Relaxed structures from a DFT study of these cases:
- the reaction Hf(acac)* + F* + Hacac(g) → Hf(acac)2* + HF(g) at a top Hf atom (originally bonded to 6 F) on amorphous HfF4
- the reaction Hf(acac)2* + 2 F* → Hf vacancy + HfF2(acac)2(g) at a top Hf atom (originally bonded to 6 F) on amorphous HfF4
- the reaction Hf* + 4 F* → Hf vacancy + HfF4(g) at a top Hf atom (originally bonded to 6 F) on amorphous HfF4
- the reaction Hf* + 4 F* + 2 Hacac(g) → Hf vacancy + HfF2(acac)2(g) + 2 HF(g) at a top Hf atom (originally bonded to 6 F) on amorphous HfF4
- the reaction Hf(acac)* + F* + Sn(acac)2(g) → Hf(acac)2* + SnF(acac)(g) at a top Hf atom (originally bonded to 6 F) on amorphous HfF4
- the reaction Hf* + 4 F* + 2 Sn(acac)2(g) → Hf vacancy + HfF2(acac)2(g) + 2 SnF(acac)(g) at a top Hf atom (originally bonded to 6 F) on amorphous HfF4
- a top Hf atom (originally bonded to 6 F) carrying 1 acac (the surface has 1 F fewer) on amorphous HfF4
- a top Hf atom (originally bonded to 6 F) carrying 2 acac (the surface has 2 F fewer) on amorphous HfF4

They can include metastable forms and reference structures, such as a clean host or a free molecule. Learned potentials proposed many of the starting structures, and made any amorphous part.

A slab (C10F82H14Hf21O4), relaxed in r2SCAN+rVV10 with the first 41 atoms held:
131
Lattice="11.8 0 0 0 11.8 0 0 0 30" pbc="T T F"
F 5.717 9.584 6
F 1.492 7.548 6.907
F 9.397 2.659 7.144
F 1.214 11.111 7.293
F 5.964 4.958 7.647
F 2.848 3.16 7.697
F 9.274 11.02 7.718
F 5.382 11.571 7.737
F 3.58 6.214 7.822
F 3.494 8.928 7.803
Hf 5.394 9.531 7.841
F 5.854 7.575 8.051
F 11.416 1.073 8.326
F 5.754 2.096 8.572
F 0.294 3.442 8.555
F 7.288 9.639 8.612
F 8.407 6.707 8.658
Hf 2.073 7.484 8.687
Hf 10.201 2.698 8.822
F 10.072 4.825 8.817
F 11.653 7.276 8.796
F 3.118 0.094 8.944
F 1.584 5.478 9.087
Hf 5.205 5.897 9.073
Hf 1.021 11.507 9.11
F 1.482 9.423 9.271
Hf 2.189 3.504 9.42
Hf 8.826 10.73 9.517
Hf 5.036 0.693 9.615
F 9.318 0.978 9.594
F 9.474 8.8 9.646
Hf 9.971 6.732 9.745
F 4.931 10.3 9.732
F 11.016 10.793 9.744
F 8.427 3.249 9.844
F 3.878 7.447 9.807
F 1.375 1.622 9.867
F 7.02 11.754 9.894
F 3.743 4.77 10.005
F 3.712 2.307 10.123
F 6.196 4.356 10.172
F 6.275 6.838 10.547
F 1.605 7.31 10.825
F 10.854 2.685 10.891
F 10.875 5.236 11.003
F 6.01 1.891 11.078
F 1.721 11.332 11.178
F 1.255 3.832 11.336
F 8.646 6.513 11.288
F 10.983 7.618 11.379
F 4.175 0.295 11.507
Hf 7.304 3.37 11.519
F 7.502 8.834 11.583
F 8.989 11.081 11.567
F 8.326 1.619 12.055
F 9.091 4.024 12.238
F 2.591 9.219 12.336
F 0.182 9.597 12.345
F 6.801 5.119 12.41
Hf 11.225 3.916 12.529
Hf 7.075 7.199 12.51
Hf 0.862 7.722 12.635
F 5.049 7.145 12.673
F 4.873 10.199 12.774
Hf 2.971 11.119 12.767
F 11.073 11.687 12.796
F 0.391 5.771 12.999
F 2.595 1.434 13.164
F 6.502 2.83 13.299
F 4.087 4.543 13.273
Hf 9.223 0.344 13.358
F 10.45 2.186 13.39
F 2.602 6.859 13.371
F 7.258 11.246 13.645
F 1.047 3.364 13.794
F 8.547 6.54 13.816
F 9.441 10.07 13.847
F 10.976 8.048 13.929
F 6.874 8.678 14.011
F 1.37 11.203 14.077
F 10.358 4.693 14.228
F 4.626 1.791 14.385
Hf 3.031 3.106 14.38
F 1.33 8.745 14.411
Hf 11.43 10.072 14.353
Hf 4.222 6.396 14.538
F 6.19 6.228 14.582
F 4.401 8.484 14.713
Hf 5.734 10.231 14.682
F 3.836 11.096 14.694
F 8.234 1.504 14.795
F 10.4 0.04 15.078
F 7.675 4.027 15.087
F 2.678 4.998 15.145
Hf 6.427 2.395 15.35
F 4.907 3.807 15.533
F 6.093 0.316 15.611
Hf 8.996 5.606 15.681
F 2.504 2.388 16.041
O 8.623 7.607 16.166
F 11.532 9.769 16.225
H 1.301 7.356 16.341
F 4.239 6.563 16.431
O 10.752 6.275 16.455
F 5.989 9.645 16.46
H 8.666 10.121 16.452
H 11.665 1.597 16.609
O 9.725 3.866 16.66
C 0.041 5.75 16.92
C 10.883 3.51 17.051
F 6.648 2.44 17.223
C 0.163 4.398 17.177
O 7.632 5.435 17.206
C 1.129 6.72 17.212
C 8.262 8.186 17.249
C 11.071 2.071 17.395
C 8.669 9.61 17.414
H 10.111 1.564 17.457
H 1.107 4.016 17.537
H 2.053 6.234 17.509
H 9.705 9.626 17.766
H 0.789 7.394 18.004
C 7.16 6.204 18.125
H 8.034 10.136 18.122
C 7.529 7.535 18.245
H 11.631 1.96 18.324
H 5.257 5.392 18.444
C 6.164 5.568 19.029
H 7.146 8.117 19.07
H 6.529 4.594 19.357
H 5.92 6.199 19.881

A slab (C10F82H14Hf21O4), relaxed in r2SCAN+rVV10 with the first 41 atoms held:
131
Lattice="11.8 0 0 0 11.8 0 0 0 30" pbc="T T F"
F 5.717 9.584 6
F 1.492 7.548 6.907
F 9.397 2.659 7.144
F 1.214 11.111 7.293
F 5.964 4.958 7.647
F 2.848 3.16 7.697
F 9.274 11.02 7.718
F 5.382 11.571 7.737
F 3.58 6.214 7.822
F 3.494 8.928 7.803
Hf 5.394 9.531 7.841
F 5.854 7.575 8.051
F 11.416 1.073 8.326
F 5.754 2.096 8.572
F 0.294 3.442 8.555
F 7.288 9.639 8.612
F 8.407 6.707 8.658
Hf 2.073 7.484 8.687
Hf 10.201 2.698 8.822
F 10.072 4.825 8.817
F 11.653 7.276 8.796
F 3.118 0.094 8.944
F 1.584 5.478 9.087
Hf 5.205 5.897 9.073
Hf 1.021 11.507 9.11
F 1.482 9.423 9.271
Hf 2.189 3.504 9.42
Hf 8.826 10.73 9.517
Hf 5.036 0.693 9.615
F 9.318 0.978 9.594
F 9.474 8.8 9.646
Hf 9.971 6.732 9.745
F 4.931 10.3 9.732
F 11.016 10.793 9.744
F 8.427 3.249 9.844
F 3.878 7.447 9.807
F 1.375 1.622 9.867
F 7.02 11.754 9.894
F 3.743 4.77 10.005
F 3.712 2.307 10.123
F 6.196 4.356 10.172
F 6.274 6.831 10.559
F 1.596 7.32 10.824
F 10.872 2.66 10.876
F 10.893 5.225 10.984
F 5.997 1.899 11.1
F 1.726 11.322 11.173
F 1.269 3.825 11.332
F 8.66 6.502 11.309
F 10.974 7.609 11.382
F 4.178 0.29 11.502
Hf 7.302 3.372 11.518
F 7.521 8.815 11.607
F 8.981 11.078 11.571
F 8.306 1.61 12.05
F 9.099 4.013 12.205
F 0.178 9.589 12.336
F 6.795 5.117 12.421
F 2.584 9.213 12.357
Hf 11.245 3.893 12.496
Hf 7.087 7.185 12.535
Hf 0.85 7.712 12.64
F 5.071 7.137 12.713
F 4.88 10.195 12.771
Hf 2.979 11.114 12.765
F 11.062 11.677 12.796
F 0.399 5.757 12.977
F 2.574 1.415 13.149
F 6.571 2.876 13.346
F 4.098 4.526 13.309
F 2.6 6.851 13.338
Hf 9.209 0.349 13.362
F 10.434 2.179 13.361
F 7.247 11.244 13.664
F 1.036 3.341 13.773
F 8.479 6.485 13.905
F 10.95 8.053 13.925
F 9.428 10.076 13.862
F 6.881 8.651 14.037
F 1.374 11.187 14.071
F 10.353 4.7 14.152
F 4.64 1.787 14.294
Hf 11.425 10.082 14.335
Hf 3.016 3.078 14.379
F 1.303 8.72 14.426
Hf 4.169 6.397 14.566
F 6.103 6.167 14.691
F 4.401 8.502 14.719
Hf 5.729 10.209 14.691
F 3.836 11.094 14.692
F 8.219 1.508 14.807
F 10.391 0.062 15.068
F 2.638 4.962 15.136
F 7.616 4.052 15.265
Hf 6.393 2.369 15.36
F 6.055 0.315 15.626
F 4.839 3.717 15.599
Hf 9.164 5.471 15.701
F 2.477 2.317 16.015
F 11.493 9.817 16.216
O 11.063 5.984 16.332
O 8.904 7.453 16.281
O 9.975 3.638 16.43
F 4.014 6.643 16.438
F 6.027 9.647 16.469
H 8.706 10.005 16.928
H 10.561 1.105 17.105
H 1.654 7.213 17.07
F 6.659 2.42 17.236
H 0.136 2.171 17.267
C 11.426 6.707 17.332
C 9.404 8.048 17.306
O 8.276 5.321 17.546
C 10.057 3.105 17.582
H 1.405 5.569 17.624
C 10.964 1.927 17.701
C 1.051 6.593 17.74
C 8.718 9.29 17.754
C 10.571 7.624 17.938
H 7.675 9.072 17.987
C 8.378 4.564 18.584
H 9.218 9.742 18.606
H 11.082 1.602 18.732
C 9.313 3.548 18.687
H 1.212 6.949 18.755
H 10.954 8.217 18.755
H 6.397 4.616 19.282
H 9.378 2.993 19.611
C 7.395 4.845 19.666
H 7.406 5.909 19.908
H 7.581 4.251 20.557

A slab (C10F82H14Hf21O4), relaxed in r2SCAN+rVV10 with the first 41 atoms held:
131
Lattice="11.8 0 0 0 11.8 0 0 0 30" pbc="T T F"
F 5.717 9.584 6
F 1.492 7.548 6.907
F 9.397 2.659 7.144
F 1.214 11.111 7.293
F 5.964 4.958 7.647
F 2.848 3.16 7.697
F 9.274 11.02 7.718
F 5.382 11.571 7.737
F 3.58 6.214 7.822
F 3.494 8.928 7.803
Hf 5.394 9.531 7.841
F 5.854 7.575 8.051
F 11.416 1.073 8.326
F 5.754 2.096 8.572
F 0.294 3.442 8.555
F 7.288 9.639 8.612
F 8.407 6.707 8.658
Hf 2.073 7.484 8.687
Hf 10.201 2.698 8.822
F 10.072 4.825 8.817
F 11.653 7.276 8.796
F 3.118 0.094 8.944
F 1.584 5.478 9.087
Hf 5.205 5.897 9.073
Hf 1.021 11.507 9.11
F 1.482 9.423 9.271
Hf 2.189 3.504 9.42
Hf 8.826 10.73 9.517
Hf 5.036 0.693 9.615
F 9.318 0.978 9.594
F 9.474 8.8 9.646
Hf 9.971 6.732 9.745
F 4.931 10.3 9.732
F 11.016 10.793 9.744
F 8.427 3.249 9.844
F 3.878 7.447 9.807
F 1.375 1.622 9.867
F 7.02 11.754 9.894
F 3.743 4.77 10.005
F 3.712 2.307 10.123
F 6.196 4.356 10.172
F 6.275 6.83 10.559
F 1.598 7.32 10.824
F 10.873 2.66 10.876
F 10.895 5.225 10.983
F 5.996 1.899 11.102
F 1.726 11.322 11.173
F 1.27 3.825 11.332
F 8.661 6.504 11.311
F 10.976 7.61 11.381
F 4.178 0.29 11.501
Hf 7.302 3.372 11.517
F 7.519 8.814 11.612
F 8.98 11.077 11.571
F 8.305 1.609 12.05
F 9.1 4.012 12.201
F 0.179 9.59 12.335
F 6.798 5.117 12.418
F 2.585 9.213 12.356
Hf 11.245 3.893 12.495
Hf 7.087 7.183 12.54
Hf 0.851 7.714 12.639
F 5.068 7.141 12.707
F 4.879 10.194 12.772
Hf 2.979 11.113 12.765
F 11.061 11.676 12.795
F 0.4 5.758 12.976
F 2.576 1.416 13.147
F 6.574 2.881 13.348
F 4.094 4.528 13.299
F 2.6 6.854 13.343
Hf 9.207 0.349 13.362
F 10.433 2.179 13.361
F 7.245 11.246 13.664
F 1.036 3.34 13.773
F 8.486 6.487 13.909
F 10.95 8.056 13.923
F 9.426 10.078 13.864
F 6.882 8.653 14.041
F 10.351 4.702 14.146
F 1.373 11.189 14.069
F 4.641 1.791 14.294
Hf 11.424 10.084 14.333
Hf 3.017 3.08 14.374
F 1.302 8.723 14.426
Hf 4.174 6.394 14.56
F 6.113 6.172 14.67
F 4.402 8.501 14.72
Hf 5.729 10.209 14.692
F 3.836 11.095 14.692
F 8.219 1.508 14.809
F 10.39 0.063 15.068
F 2.639 4.964 15.13
F 7.629 4.048 15.275
Hf 6.393 2.371 15.361
F 6.056 0.318 15.625
F 4.846 3.731 15.584
Hf 9.173 5.475 15.704
F 2.489 2.323 16.015
F 11.494 9.82 16.214
O 11.074 6.018 16.306
O 8.89 7.448 16.294
O 10.015 3.656 16.429
F 4.037 6.629 16.435
F 6.021 9.653 16.472
H 10.687 1.146 17.023
H 1.635 7.348 16.996
H 8.69 10.004 16.987
F 6.637 2.424 17.239
H 0.209 2.249 17.322
C 11.441 6.748 17.298
C 9.39 8.041 17.322
H 1.475 5.678 17.511
C 10.086 3.103 17.572
O 8.29 5.307 17.552
C 11.022 1.947 17.684
C 1.081 6.682 17.664
C 8.687 9.264 17.792
C 10.575 7.635 17.932
H 7.641 9.037 17.998
C 8.378 4.527 18.575
H 11.097 1.575 18.704
C 9.314 3.51 18.67
H 1.257 7.019 18.684
H 10.959 8.23 18.746
H 9.169 9.695 18.666
H 6.391 4.569 19.255
H 9.37 2.939 19.585
C 7.385 4.788 19.653
H 7.399 5.846 19.919
H 7.562 4.175 20.533

A slab (C10F82H14Hf21O4), relaxed in r2SCAN+rVV10 with the first 41 atoms held:
131
Lattice="11.8 0 0 0 11.8 0 0 0 30" pbc="T T F"
F 5.717 9.584 6
F 1.492 7.548 6.907
F 9.397 2.659 7.144
F 1.214 11.111 7.293
F 5.964 4.958 7.647
F 2.848 3.16 7.697
F 9.274 11.02 7.718
F 5.382 11.571 7.737
F 3.58 6.214 7.822
F 3.494 8.928 7.803
Hf 5.394 9.531 7.841
F 5.854 7.575 8.051
F 11.416 1.073 8.326
F 5.754 2.096 8.572
F 0.294 3.442 8.555
F 7.288 9.639 8.612
F 8.407 6.707 8.658
Hf 2.073 7.484 8.687
Hf 10.201 2.698 8.822
F 10.072 4.825 8.817
F 11.653 7.276 8.796
F 3.118 0.094 8.944
F 1.584 5.478 9.087
Hf 5.205 5.897 9.073
Hf 1.021 11.507 9.11
F 1.482 9.423 9.271
Hf 2.189 3.504 9.42
Hf 8.826 10.73 9.517
Hf 5.036 0.693 9.615
F 9.318 0.978 9.594
F 9.474 8.8 9.646
Hf 9.971 6.732 9.745
F 4.931 10.3 9.732
F 11.016 10.793 9.744
F 8.427 3.249 9.844
F 3.878 7.447 9.807
F 1.375 1.622 9.867
F 7.02 11.754 9.894
F 3.743 4.77 10.005
F 3.712 2.307 10.123
F 6.196 4.356 10.172
F 6.268 6.827 10.573
F 10.86 2.747 10.87
F 1.629 7.363 10.853
F 10.914 5.302 10.959
F 1.719 11.22 11.121
F 6.004 1.918 11.166
F 1.318 3.761 11.31
F 8.68 6.595 11.342
F 11.033 7.708 11.325
F 4.154 0.223 11.473
Hf 7.332 3.397 11.531
F 7.443 8.869 11.623
F 9.025 11.066 11.575
F 8.373 1.642 12.012
F 11.298 0.397 12.113
F 9.13 4.052 12.179
F 6.868 5.146 12.419
Hf 11.337 4.001 12.462
F 2.311 9.234 12.458
Hf 7.052 7.239 12.57
F 0.703 5.699 12.716
F 4.978 7.14 12.691
Hf 0.806 7.766 12.658
F 11.525 9.54 12.812
Hf 2.875 11.153 12.78
F 4.642 10.096 12.892
F 2.373 1.406 12.958
Hf 9.678 0.523 13.092
F 4.168 4.421 13.262
F 10.519 2.394 13.46
F 6.721 2.905 13.49
F 2.521 6.924 13.573
F 4.553 1.372 13.832
F 1.107 3.392 13.766
F 8.563 6.995 13.935
F 11.066 7.265 13.89
F 10.472 4.933 14.02
F 6.667 8.768 14.008
F 9.452 10.497 13.967
F 1.223 11.179 13.961
F 6.566 11.479 14.004
Hf 3.06 2.875 14.272
Hf 4.184 6.228 14.49
F 6.16 6.204 14.508
F 8.351 1.253 14.608
F 1.089 8.716 14.625
F 10.893 0.307 14.817
F 3.486 10.88 14.8
F 4.214 8.325 14.898
Hf 5.368 10.019 14.919
Hf 11.391 10.093 14.862
Hf 6.342 1.566 15.002
F 2.807 4.715 15.166
F 4.895 3.054 15.411
Hf 10.025 6.42 15.552
F 10.117 8.724 15.584
F 2.462 1.957 15.793
F 5.413 0.061 16.038
O 8.358 5.301 15.975
O 10.874 4.7 16.444
F 4.305 6.278 16.386
O 0.067 6.972 16.422
F 6.059 9.401 16.572
F 0.245 10.427 16.611
F 6.988 2.078 16.696
H 11.537 2.132 16.892
H 6.007 4.561 16.873
H 2.239 8.347 16.867
C 8.12 4.686 17.09
C 10.404 3.867 17.287
O 9.378 7.089 17.41
C 0.41 7.521 17.52
C 6.745 4.827 17.626
C 11.343 2.799 17.738
C 9.085 3.934 17.748
H 2.399 6.803 17.673
C 1.868 7.756 17.707
H 6.582 5.886 17.846
H 0.504 3.235 18.016
C 9.927 7.702 18.397
H 6.589 4.226 18.519
C 11.294 7.9 18.511
H 10.937 2.214 18.56
H 8.774 3.291 18.557
H 2.087 8.27 18.639
H 8.232 8.83 18.969
C 8.976 8.184 19.441
H 11.672 8.404 19.388
H 8.434 7.328 19.851
H 9.476 8.718 20.245
